Relaxed structures: AuMg on amorphous SiO2

The learned potential PET-MAD made the oxide and the electrode by melting and quenching. DFT then relaxed the atoms toward forces of 0.1 eV/Å.

A periodic stack of oxide and electrode (Au30Mg30O68Si34), relaxed in r2SCAN:
162
Lattice="10.5 0 0 0 10.5 0 0 0 26.2061" pbc="T T T"
O 8.373 4.492 0.177
O 6.532 8.888 0.284
O 8.888 10.178 0.301
Si 5.102 9.695 0.377
Si 2.85 3.498 0.556
O 6.444 2.794 0.912
O 1.735 9.236 1.143
Si 7.866 9.266 1.153
O 2.154 2.3 1.388
Si 7.812 3.536 1.397
O 3.471 4.568 1.593
O 8.903 2.365 1.775
O 8.732 8.055 1.815
O 4.716 10.011 1.915
O 10.399 0.066 2.526
O 7.269 10.003 2.47
Si 1.374 9.801 2.632
O 7.434 4.398 2.74
Si 9.694 1.513 2.925
Si 1.985 2.098 2.993
Si 5.775 10.245 3.106
O 2.312 0.512 3.236
Si 3.48 4.626 3.211
O 0.453 2.399 3.43
Si 8.75 7.895 3.437
O 5.953 1.261 3.63
O 2.557 5.891 3.612
O 1.572 8.489 3.579
O 4.995 4.729 3.714
O 2.9 3.19 3.756
O 9.77 6.811 4.043
O 7.235 7.616 3.957
Si 6.532 4.462 4.119
O 8.666 1.332 4.182
O 5.301 9.353 4.314
Si 2.193 7.234 4.449
O 9.305 9.053 4.517
Si 7.108 1.605 4.724
O 6.84 3.147 4.996
O 3.567 7.663 5.154
O 6.836 5.522 5.29
Si 7.131 7.079 5.499
Si 10.023 7.74 5.549
O 1.087 6.861 5.615
Si 4.599 8.832 5.7
O 7.135 0.676 6.021
Mg 8.973 10.384 5.976
O 8.558 7.213 6.285
O 5.924 7.856 6.32
Mg 3.006 0.151 7.078
Au 0.548 9.324 7.289
Mg 1.523 6.77 7.62
Mg 6.585 0.857 7.901
Mg 2.642 3.803 8.143
Mg 5.636 8.017 8.437
Mg 5.81 4.234 8.625
Mg 9.915 0.724 8.801
Au 4.227 1.86 8.783
Mg 9.075 5.12 8.828
Au 2.845 8.74 8.906
Au 3.887 6.075 8.962
Au 7.94 9.274 9.071
Au 8.038 2.647 9.371
Au 9.92 7.479 9.716
Au 1.086 5.223 9.858
Au 5.256 10.261 10.294
Mg 2.329 0.361 10.518
Au 2.567 3.034 10.854
Au 7.285 4.861 10.982
Mg 10.3 2.955 11.085
Mg 7.749 0.5 11.23
Mg 5.476 2.539 11.231
Mg 7.385 7.642 11.232
Mg 1.743 7.734 11.196
Au 4.551 7.697 11.226
Au 10.162 9.84 11.191
Mg 9.739 5.872 11.925
Mg 2.331 5.005 12.779
Mg 5.492 5.696 12.872
Mg 4.287 0.214 12.991
Au 1.725 9.774 13.083
Au 9.513 1.379 13.175
Mg 1.762 1.988 13.199
Mg 7.847 3.62 13.35
Au 4.313 3.128 13.531
Au 6.191 8.739 13.489
Au 6.629 1.267 13.551
Au 0.782 7.148 13.692
Mg 9.024 9.057 13.745
Au 0.022 4.102 13.919
Au 7.934 6.389 13.91
Mg 3.471 7.936 13.933
Au 3.89 5.57 15.08
Au 2.711 0.639 15.396
Au 6.345 4.489 15.508
Au 2.221 3.357 15.633
Mg 10.411 1.965 15.85
Mg 6.064 7.306 15.829
Au 5.95 10.268 15.903
Mg 1.217 5.844 16.009
Mg 1.079 9.092 16.024
Mg 4.895 2.309 16.077
Au 9.423 7.446 16.145
Mg 8.828 4.778 16.186
Au 8.979 10.233 16.254
Au 7.72 2.207 16.374
Au 3.318 7.666 16.687
Mg 3.773 10.082 17.536
O 3.582 0.083 19.616
O 3.484 2.929 19.854
O 4.8 5.433 19.89
O 8.006 1.242 20.021
O 5.165 8.207 20.067
O 10.047 9.888 20.26
O 5.958 3.136 20.44
Si 3.087 1.486 20.473
Si 4.715 9.709 20.515
O 5.763 0.442 20.608
O 1.494 1.291 20.555
Si 4.557 3.962 20.572
Si 6.696 1.768 20.831
Si 5.053 6.746 20.846
Si 8.739 0.123 20.944
Si 0.514 0.246 21.292
O 7.669 9.636 21.681
O 6.367 6.381 21.786
O 3.767 6.791 21.856
O 9.721 0.95 22.009
O 3.762 1.479 21.964
O 4.044 9.466 21.967
O 4.022 4.25 22.098
O 7.271 2.019 22.334
O 1.289 9.879 22.4
Si 4.17 0.243 22.964
Si 3.725 5.608 22.982
Si 6.992 9.572 23.179
O 5.746 0.147 23.411
Si 6.389 6.591 23.434
O 6.272 8.193 23.539
Si 7.633 2.589 23.799
O 8.565 3.908 23.753
O 2.324 5.634 23.788
O 5.017 5.872 23.966
Si 1.523 10.098 23.989
O 3.014 0.289 24.111
O 8.312 9.692 24.088
O 7.679 6.171 24.331
O 6.203 2.826 24.52
O 0.25 0.339 24.674
O 1.642 8.688 24.728
O 8.459 1.63 24.799
Si 8.759 5.064 24.887
O 10.296 5.649 24.887
Si 9.16 0.21 25.007
Si 1.418 5.599 25.159
O 1.716 4.168 25.841
O 5.349 0.668 25.937
Si 5.524 2.285 25.886
O 4.047 2.924 25.859
O 3.93 8.727 26.01
Si 2.343 8.333 26.145
O 1.969 6.748 26.2

A periodic stack of oxide and electrode (Au30Mg30O68Si34), relaxed in r2SCAN:
162
Lattice="10.5 0 0 0 10.5 0 0 0 27.0051" pbc="T T T"
O 3.899 0.074 0.125
O 1.61 5.978 0.09
O 2.907 3.685 0.626
O 5.537 8.61 0.923
Si 6.947 7.852 1.097
O 10.32 7.695 1.238
Si 0.768 6.397 1.431
Si 4.51 9.775 1.369
O 8.081 8.923 1.477
O 10.402 5.057 1.747
O 1.849 1.478 1.896
Si 2.685 2.888 2.048
O 3.254 8.978 2.015
O 10.241 10.267 2.042
Si 9.546 8.808 2.154
O 5.281 0.359 2.268
O 6.792 6.715 2.284
Si 0.477 1.055 2.701
O 10.1 2.451 2.693
O 1.745 6.864 2.655
O 4.085 2.606 2.767
Si 0.172 3.967 2.932
O 1.792 3.826 3.022
O 4.265 6.704 3.036
Si 3.018 7.762 3.057
Si 4.947 1.409 3.458
Si 5.758 7.081 3.475
O 9.36 8.28 3.681
O 5.941 8.69 3.795
O 6.264 2.089 4.083
O 0.819 0.577 4.209
O 10.106 4.673 4.227
O 4.052 0.555 4.527
O 2.959 8.491 4.5
O 5.97 6.753 5.12
O 7.633 4.541 5.23
Si 9.205 8.181 5.306
Si 6.163 8.444 5.414
Si 3.54 9.762 5.362
Si 6.845 2.856 5.467
Si 9.201 4.969 5.517
O 8.283 2.042 5.645
Si 0.717 0.09 5.76
O 9.314 6.607 5.766
O 7.703 8.701 5.804
O 10.3 9.225 5.906
O 4.905 9.172 6.151
O 2.253 10.232 6.237
O 0.116 1.315 6.621
Mg 6.149 5.199 6.564
O 9.778 3.962 6.663
Si 9.349 2.348 6.857
O 8.683 2.147 8.272
Au 6.496 5.68 9.089
Mg 7.258 3.039 9.174
Mg 3.978 5.108 9.284
Au 2.276 7.121 9.365
Mg 4.853 8.191 9.471
Mg 8.176 7.582 9.718
Au 4.656 0.522 9.854
Mg 0.998 4.706 9.865
Mg 0.255 9.478 9.938
Au 0.006 2.254 10.134
Au 8.584 4.819 10.911
Au 10.497 6.973 10.927
Au 2.744 9.354 10.992
Mg 2.403 1.673 11.273
Au 6.438 1.896 11.409
Mg 7.988 10.069 11.746
Au 2.989 4.354 11.826
Mg 5.946 4.626 11.82
Au 6.268 7.853 11.797
Au 0.093 0.396 12.21
Mg 3.613 6.928 12.296
Mg 8.855 2.46 12.397
Mg 4.949 10.222 12.488
Mg 8.532 6.962 12.768
Mg 0.463 5.015 12.929
Mg 0.94 8.485 12.98
Au 4.348 2.44 13.288
Au 2.374 0.357 13.949
Au 8.405 4.511 14.023
Au 7.031 1.008 14.073
Au 6.088 6.16 14.125
Au 0.541 2.343 14.45
Au 3.993 8.645 14.489
Mg 9.502 10.337 14.616
Au 1.963 6.606 14.687
Mg 6.805 8.763 14.815
Mg 2.795 3.908 14.905
Au 9.617 7.681 15.029
Mg 5.982 3.588 15.079
Mg 4.547 0.749 15.588
Au 0.146 4.719 15.76
Mg 8.764 2.53 16.023
Mg 1.689 9.009 16.036
Mg 4.408 6.625 16.051
Mg 7.861 5.836 16.442
Au 7.119 0.316 16.767
Au 10.369 0.418 17.118
Au 3.979 2.819 17.419
Mg 8.806 8.754 17.417
Mg 1.189 2.84 17.502
Au 2.632 5.308 17.496
Au 0.194 6.803 17.549
Au 6.701 3.419 17.632
Au 6.276 8.016 17.618
Au 2.565 0.368 17.923
Au 3.581 8.186 18.247
Mg 5.193 0.017 18.634
Mg 5.233 5.63 18.649
Mg 1.052 8.831 18.938
O 0.484 3.128 19.534
O 8.725 4.339 20.514
O 6.144 5.593 20.591
O 5.087 0.732 20.697
Si 10.33 4.18 20.692
Si 1.046 2.106 20.774
O 2.65 2.219 20.765
O 0.301 8.393 20.892
O 0.548 0.577 21.005
O 0.416 5.661 21.075
Si 7.722 5.424 21.183
Si 4.135 2.022 21.291
O 4.985 3.373 21.342
O 8.559 6.805 21.31
Si 10.168 7.006 21.579
O 0.33 3.124 21.857
Si 0.412 9.74 21.892
Si 5.551 4.745 21.95
Si 5.076 0.059 22.244
O 4.318 9.139 22.336
O 7.079 4.752 22.56
O 9.493 9.656 22.694
O 4.09 1.284 22.756
O 1.71 9.478 22.817
O 4.46 5.344 22.947
O 6.458 0.097 23.075
O 10.312 7.299 23.196
Si 3.102 8.905 23.418
O 3.032 7.339 23.81
Si 9.389 8.488 23.868
O 0.207 1.409 24.176
O 7.979 7.752 24.153
Si 4.082 6.192 24.292
Si 6.612 0.273 24.708
O 3.501 9.734 24.727
O 5.466 6.896 24.774
O 8.097 0.858 25.042
O 9.857 9.402 25.148
Si 9.7 0.551 25.204
O 5.334 1.137 25.229
Si 6.759 7.75 25.238
O 2.622 1.581 25.449
O 3.403 5.205 25.392
O 6.411 9.322 25.388
Si 1.075 2.051 25.463
Si 3.844 0.541 25.613
O 1.184 3.666 25.68
O 0 1.254 26.48
Si 2.279 4.633 26.454
O 7.261 7.167 26.663

A periodic stack of oxide and electrode (Au30Mg30O68Si34), relaxed in r2SCAN:
162
Lattice="10.5 0 0 0 10.5 0 0 0 27.2621" pbc="T T T"
Si 3.323 5.118 0.229
Si 1.965 9.371 0.285
O 0.939 1.907 0.398
Si 0.661 6.519 0.594
O 1.781 5.345 0.703
O 1.399 7.935 0.693
O 6.641 7.912 1.331
O 4.122 4.231 1.353
Si 4.099 2.596 1.504
O 1.944 10.32 1.595
O 10.034 6.512 1.742
Si 1.441 1.348 1.853
O 5.329 1.867 2.248
O 2.729 2.221 2.297
O 7.174 10.368 2.407
Si 7.035 8.741 2.661
O 0.258 1.417 2.967
Si 6.424 1.114 3.171
Si 9.614 6.959 3.234
O 8.457 8.123 3.214
O 5.709 8.534 3.6
O 7.336 2.333 3.739
O 9.023 5.627 3.933
O 0.492 7.322 4.057
O 3.379 10.136 4.309
O 5.816 0.393 4.501
Si 0.067 1.885 4.526
O 0.141 3.514 4.527
Si 4.895 9.543 4.595
O 4.759 4.194 4.817
O 2.455 5.522 4.956
Si 9.682 4.704 5.088
O 1.307 1.196 5.294
O 9.136 1.543 5.291
Si 7.801 2.543 5.292
Si 1.269 6.62 5.327
Si 2.761 0.536 5.55
O 3.829 1.751 5.774
O 8.4 3.981 5.766
Si 3.819 5.18 5.765
Si 4.85 2.965 5.95
O 0.096 5.687 6.021
O 4.726 8.771 5.99
O 6.397 2.486 6.18
O 1.989 7.752 6.199
O 4.149 6.447 6.711
O 2.675 10.072 6.845
Si 3.434 8.251 6.924
O 4.05 3.994 7.026
Mg 4.193 5.4 8.517
Mg 1.762 10.16 8.588
Mg 7.671 7.295 9.003
Au 9.601 9.205 9.123
Au 10.156 1.32 9.343
Au 3.831 8.302 9.281
Mg 0.628 4.125 9.718
Au 2.31 1.952 10.061
Au 10.145 6.683 10.103
Au 5.802 6.066 10.414
Au 2.331 6.206 10.524
Mg 7.743 0.679 10.708
Mg 6.78 3.662 10.678
Au 6.083 8.899 10.743
Au 4.111 3.878 11.006
Mg 4.028 0.148 11.088
Au 9.192 3.037 11.284
Mg 8.639 8.437 11.597
Mg 0.493 0.794 11.871
Mg 9.261 5.465 12.4
Mg 4.101 7.592 12.378
Mg 0.936 7.699 12.425
Au 5.668 1.876 12.548
Mg 2.164 4.788 12.764
Au 2.748 2.064 12.992
Au 6.824 6.936 12.984
Au 2.412 9.771 13.159
Mg 6.449 9.788 13.225
Mg 5.324 4.439 13.541
Au 9.099 10.182 13.592
Mg 8.09 2.243 13.69
Au 0.158 3.221 13.72
Au 0.449 5.961 14.594
Mg 8.886 7.634 14.738
Au 7.756 4.966 14.755
Mg 4.411 1.133 14.93
Au 4.487 8.923 14.892
Mg 0.975 1.004 15.038
Au 3.578 5.904 14.964
Mg 1.852 8.172 15.371
Mg 6.049 6.939 15.627
Mg 1.9 3.847 15.672
Au 6.375 2.794 15.919
Mg 7.55 0.076 16.094
Au 10.211 9.507 16.186
Au 9.173 3.009 16.279
Au 2.888 1.99 17.313
Mg 4.505 4.314 17.302
Mg 8.096 5.367 17.437
Au 0.309 5.1 17.461
Au 7.926 8.084 17.473
Au 5.32 0.75 17.589
Au 2.701 6.596 17.574
Mg 4.069 8.913 17.565
Au 5.591 6.677 18.231
Mg 0.404 2.449 18.254
Mg 0.231 7.721 18.268
Mg 7.455 2.25 18.513
Au 9.137 10.417 18.505
Mg 6.595 9.687 19.377
O 0.267 2.3 20.345
O 7.136 2.327 20.388
Si 10.024 0.723 20.473
O 0.945 7.468 20.939
O 0.743 10.227 20.99
O 1.416 4.658 21.12
O 6.416 10.449 21.399
Si 7.393 1.382 21.608
Si 0.657 3.276 21.598
O 8.956 0.89 21.711
Si 1.436 6.141 21.815
Si 0.738 8.862 21.843
O 2.919 6.513 22.379
O 4.612 8.578 22.406
O 9.862 3.766 22.474
O 9.774 8.749 22.493
O 1.529 2.353 22.622
Si 5.856 9.569 22.702
O 1.983 8.878 22.896
O 7.031 1.919 23.106
O 0.375 6.088 23.058
Si 3.292 7.923 23.118
O 7.153 8.702 23.13
Si 10.255 4.741 23.728
Si 8.685 8.803 23.66
O 5.34 0.126 23.82
Si 1.424 2.505 24.241
Si 6.144 1.443 24.368
O 0.996 4.046 24.519
O 8.836 10.154 24.527
O 8.937 7.563 24.619
O 9.02 5.015 24.724
O 3.542 7.674 24.697
O 2.797 2.056 24.921
O 5.247 2.671 24.893
O 0.304 1.616 24.976
Si 9.005 6.355 25.649
O 6.92 0.951 25.698
Si 3.927 2.764 25.812
Si 8.201 0.028 25.973
O 3.474 4.284 26.105
O 5.712 8.101 26.081
Si 4.127 7.857 26.198
O 10.402 6.377 26.445
O 1.019 10.068 26.432
Si 0.281 1.013 26.471
O 7.744 6.498 26.651
O 7.948 9.165 26.783
O 9.231 0.868 26.866
O 3.438 9.135 26.919
Si 6.997 7.894 27.03
O 4.089 2.01 27.24
O 3.946 6.566 27.16

A periodic stack of oxide and electrode (Au30Mg30O68Si34), relaxed in r2SCAN:
162
Lattice="10.5 0 0 0 10.5 0 0 0 25.9583" pbc="T T T"
Si 7 4.355 0.205
O 5.686 5.275 0.274
Si 4.165 5.663 0.629
O 7.713 8.958 0.571
O 10.121 3.096 0.676
O 8.327 5.105 0.734
O 2.183 2.387 0.915
O 6.819 3.053 1.161
O 0.355 5.59 1.233
Si 9.671 4.489 1.379
O 4.137 7.084 1.415
Si 3.123 8.348 1.404
O 3.54 4.544 1.604
O 1.64 7.836 1.783
O 4.554 2.138 2.008
Si 3.196 3.02 1.997
Si 8.538 8.952 1.957
O 9.523 7.687 2.099
O 9.409 10.308 2.11
Si 0.427 6.886 2.217
Si 6.034 2.57 2.485
O 3.563 9.454 2.499
O 9.406 4.311 2.978
O 6.852 1.357 3.212
O 7.451 8.978 3.163
O 0.239 1.784 3.254
Si 10.064 0.34 3.481
O 2.542 3.016 3.469
O 5.888 3.737 3.629
O 0.553 6.239 3.717
O 6.951 6.448 3.746
Si 6.653 8.006 4.143
Si 3.952 9.56 4.067
O 0.598 9.787 4.093
Si 1.279 2.47 4.316
Si 10.176 4.967 4.256
O 5.153 8.497 4.336
O 4.42 0.575 4.449
O 8.921 0.482 4.649
Si 7.529 1.234 4.69
O 0.558 3.799 4.958
O 2.796 9.257 5.132
Si 6.269 3.612 5.206
O 7.65 2.741 5.281
O 9.063 5.564 5.296
Si 7.558 6.127 5.256
O 1.69 1.31 5.365
Si 1.421 10.12 5.526
O 7.35 7.749 5.674
O 6.562 0.419 5.785
Si 4.981 1.052 5.894
O 6.533 5.043 5.905
O 5.138 2.695 5.954
O 4.165 0.655 7.195
Mg 7.419 9.543 7.382
Mg 0.383 9.391 7.816
Mg 4.152 2.317 8.539
Mg 3.954 9.659 8.519
Mg 10.228 5.413 8.838
Au 8.988 7.816 9.043
Au 2.191 4.09 9.334
Au 7.319 5.437 9.326
Au 2.016 7.823 9.294
Au 6.076 8.09 9.286
Au 9.114 0.234 9.369
Au 6.378 0.668 9.42
Mg 4.261 5.936 9.369
Mg 8.098 2.826 9.732
Mg 0.913 1.612 9.76
Au 4.004 0.752 10.865
Mg 0.1 8.957 11.001
Au 10.422 3.771 11.197
Mg 1.353 6.06 11.325
Mg 5.936 4.243 11.361
Mg 8.695 6.15 11.592
Mg 3.558 8.437 11.595
Mg 6.614 9.642 11.693
Mg 2.501 3.01 11.925
Au 6.083 6.995 11.901
Mg 9.387 1.277 12.016
Au 1.595 0.392 12.127
Au 3.743 5.446 12.069
Au 6.184 1.771 12.414
Au 8.166 3.688 12.703
Au 10.46 7.28 13.384
Mg 4.059 0.559 13.675
Au 1.52 4.859 13.856
Au 7.865 0.091 13.98
Au 5.106 8.571 13.981
Au 2.328 8.799 14.038
Mg 10.427 9.978 14.049
Au 4.148 3.388 14.189
Au 6.314 5.369 14.218
Mg 7.861 7.852 14.206
Mg 3.63 6.369 14.651
Mg 9.4 5.005 14.841
Mg 6.714 2.439 15.128
Mg 1.543 2.603 15.526
Mg 0.771 7.764 16.134
Au 6.089 10.149 16.113
Au 3.92 1.508 16.31
Au 9.343 2.51 16.253
Mg 3.578 9.238 16.448
Au 1.058 0.007 16.469
Mg 5.935 7.175 16.554
Mg 8.803 10.157 16.569
Au 7.236 4.654 16.721
Au 1.122 5.035 16.69
Au 8.7 7.198 16.768
Mg 4.475 4.185 16.969
Au 3.231 6.759 17.321
Mg 9.435 4.595 18.183
Mg 2.496 0.666 18.631
Au 0.496 6.749 18.828
O 4.457 4.034 18.99
O 3.332 1.649 19.982
O 6.879 3.403 20.009
O 1.874 3.751 20.035
Si 3.434 3.198 20.112
O 9.603 3.557 20.089
Si 5.565 4.352 20.218
O 0.511 1.359 20.312
O 6.041 5.866 20.478
O 9.803 9.452 20.546
O 8.434 1.255 20.604
Si 0.594 2.97 20.633
Si 8.194 2.844 20.739
O 8.31 7.265 20.677
Si 9.897 7.778 20.661
Si 9.807 0.462 21.038
O 4.456 3.776 21.297
Si 7.016 6.746 21.463
O 6.194 8.022 22.041
O 0.628 3.115 22.233
O 10.392 7.519 22.229
O 8.094 3.231 22.288
O 9.988 0.646 22.633
O 7.415 5.766 22.695
O 1.843 5.313 22.929
Si 8.124 4.466 23.33
Si 0.698 4.25 23.368
Si 5.838 8.816 23.391
O 4.453 9.728 23.405
O 2.9 7.659 23.499
O 9.687 4.796 23.609
Si 10.468 7.893 23.79
O 0.701 9.336 24
O 7.055 9.68 23.96
Si 10.443 0.252 24.133
Si 2.246 6.329 24.124
O 8.983 7.997 24.437
Si 3.805 8.613 24.432
O 7.313 3.964 24.627
O 5.265 7.834 24.592
O 0.806 6.834 24.69
O 1.294 3.749 24.773
O 0.842 1.29 24.943
Si 8.192 9.285 25.023
O 9.142 0.079 25.069
O 3.234 5.765 25.264
Si 0.965 2.608 25.854
O 3.154 8.997 25.862

A periodic stack of oxide and electrode (Au30Mg30O68Si34), relaxed in r2SCAN:
162
Lattice="10.5 0 0 0 10.5 0 0 0 27.265" pbc="T T T"
Si 0.762 6.388 0.025
O 5.825 4.768 0.15
O 7.292 10.318 0.284
O 1.28 2.134 0.432
O 4.714 8.265 0.489
Si 0.396 3.511 0.583
O 1.05 4.968 0.763
O 0.869 10.031 0.756
O 0.253 7.461 1.129
Si 5.697 5.465 1.576
O 6.97 6.543 1.737
O 9.86 3.395 1.833
O 4.201 6.079 1.751
Si 3.968 7.695 1.79
Si 0.959 8.767 1.766
Si 7.551 10.444 1.838
O 2.497 8.297 2.02
O 9.026 0.498 2.194
O 6.304 0.851 2.391
O 7.388 9.042 2.648
O 6.197 4.714 2.985
O 4.826 8.183 3.069
O 0.198 9.208 3.136
Si 7.378 5.871 3.198
Si 9.626 3.851 3.376
O 8.869 5.314 3.415
Si 9.963 0.12 3.494
Si 6.289 8.423 3.638
O 0.655 1.191 3.787
Si 5.83 0.944 3.908
O 4.341 1.491 4.143
O 8.653 2.824 4.12
O 0.556 3.782 4.187
O 6.972 7.068 4.291
O 5.88 9.799 4.594
O 8.953 0.19 4.769
O 6.806 1.631 4.9
Si 0.812 2.341 4.942
Si 8.439 1.691 5.332
O 2.286 2.222 5.628
Si 3.734 1.508 5.677
O 10.087 2.126 6.012
O 3.7 10.403 6.036
Si 5.072 9.538 6.142
O 5.077 7.987 6.216
O 4.834 2.183 6.711
O 7.852 1.774 6.943
Mg 6.147 6.551 6.88
O 6.028 10.318 7.215
Si 6.26 1.495 7.555
Mg 9.496 2.7 7.838
Au 7.409 4.753 8.317
Mg 4.63 3.746 8.437
Au 1.999 3.345 9.25
Au 9.941 4.86 9.296
Mg 6.086 9.283 9.264
Au 5.303 6.374 9.387
Au 0.232 1.278 9.714
Mg 2.578 5.955 9.681
Au 5.915 1.804 9.843
Mg 0.656 9.001 9.896
Au 8.607 9.822 9.891
Mg 8.131 6.993 10.145
Mg 8.38 2.206 10.86
Au 0.441 6.655 11.125
Mg 3.51 2.37 11.263
Mg 6.061 4.458 11.254
Au 4.551 10.108 11.285
Mg 0.572 3.508 11.57
Mg 4.548 7.415 11.726
Au 8.784 4.835 12.015
Au 2.182 8.716 12.127
Mg 7.335 10.053 12.194
Au 10.384 10.408 12.214
Au 5.935 1.945 12.572
Au 6.893 6.624 12.864
Au 2.364 0.835 13.216
Mg 1.956 6.301 13.319
Au 9.161 2.343 13.404
Mg 9.491 7.73 13.372
Au 4.422 5.21 13.615
Au 2.025 3.602 13.728
Mg 4.481 9.774 13.914
Mg 6.988 4.031 14.072
Au 7.095 8.778 14.505
Mg 4.234 2.432 14.587
Mg 10.117 4.62 14.566
Mg 1.25 9.269 14.745
Mg 6.898 1.024 14.911
Au 9.321 10.488 14.884
Mg 0.886 1.791 15.38
Mg 5.326 6.993 15.525
Au 0.541 6.839 15.557
Mg 2.624 5.092 16.019
Au 7.752 5.952 16.082
Au 8.676 2.871 16.186
Au 5.333 4.339 16.267
Mg 8.959 8.292 16.459
Au 5.235 9.725 16.46
Au 2.992 8.032 16.574
Au 3.161 2.655 17.109
Au 5.896 1.756 17.316
Au 10.134 4.887 17.503
Au 0.382 10.086 17.457
Mg 8.364 0.633 17.593
Mg 3.049 0.043 17.763
Mg 7.28 4.19 18.138
Mg 0.933 7.354 18.222
Mg 0.733 2.326 18.267
Si 0.124 4.82 19.793
O 7.155 4.911 19.841
O 1.08 3.351 20.099
O 1.024 6.369 20.059
O 9.539 4.682 21.024
Si 7.95 5.208 21.148
O 2.184 1.003 21.297
Si 1.228 2.364 21.427
O 2.08 8.652 21.388
O 10.25 1.599 21.479
O 8.184 6.796 21.489
Si 1.543 7.077 21.477
O 9.249 9.138 21.64
O 2.669 6.007 21.961
Si 9.68 0.16 22.116
Si 1.98 10.114 22.173
O 7.133 4.575 22.442
O 0.241 7.083 22.416
Si 9.215 7.654 22.363
O 1.868 3.422 22.546
O 8.239 0.634 22.642
O 4.415 4.166 22.837
Si 2.875 4.695 22.921
O 0.53 10.239 22.939
Si 5.963 3.899 23.318
O 6.31 2.292 23.429
O 2.991 10.215 23.432
Si 7.633 1.471 23.856
O 8.767 7.476 23.926
O 8.829 2.459 24.383
O 2.522 5.384 24.384
O 1.989 8.165 24.629
O 6.014 4.454 24.837
Si 2.484 9.722 24.895
O 7.412 0.409 25.057
Si 2.722 6.792 25.173
O 4.302 7.136 25.313
Si 8.849 7.125 25.503
O 1.446 0.252 25.621
O 6.247 8.735 25.684
O 3.778 9.685 25.855
Si 9.063 2.597 25.973
O 7.754 6.007 25.983
O 10.252 6.49 26.029
Si 7.482 9.676 26.09
Si 6.873 4.648 26.173
Si 4.764 8.444 26.155
O 8.715 8.622 26.168
O 10.195 3.659 26.386
O 7.693 3.274 26.542
O 9.65 1.174 26.584
O 2.232 6.719 26.715
Si 0.703 0.759 26.982
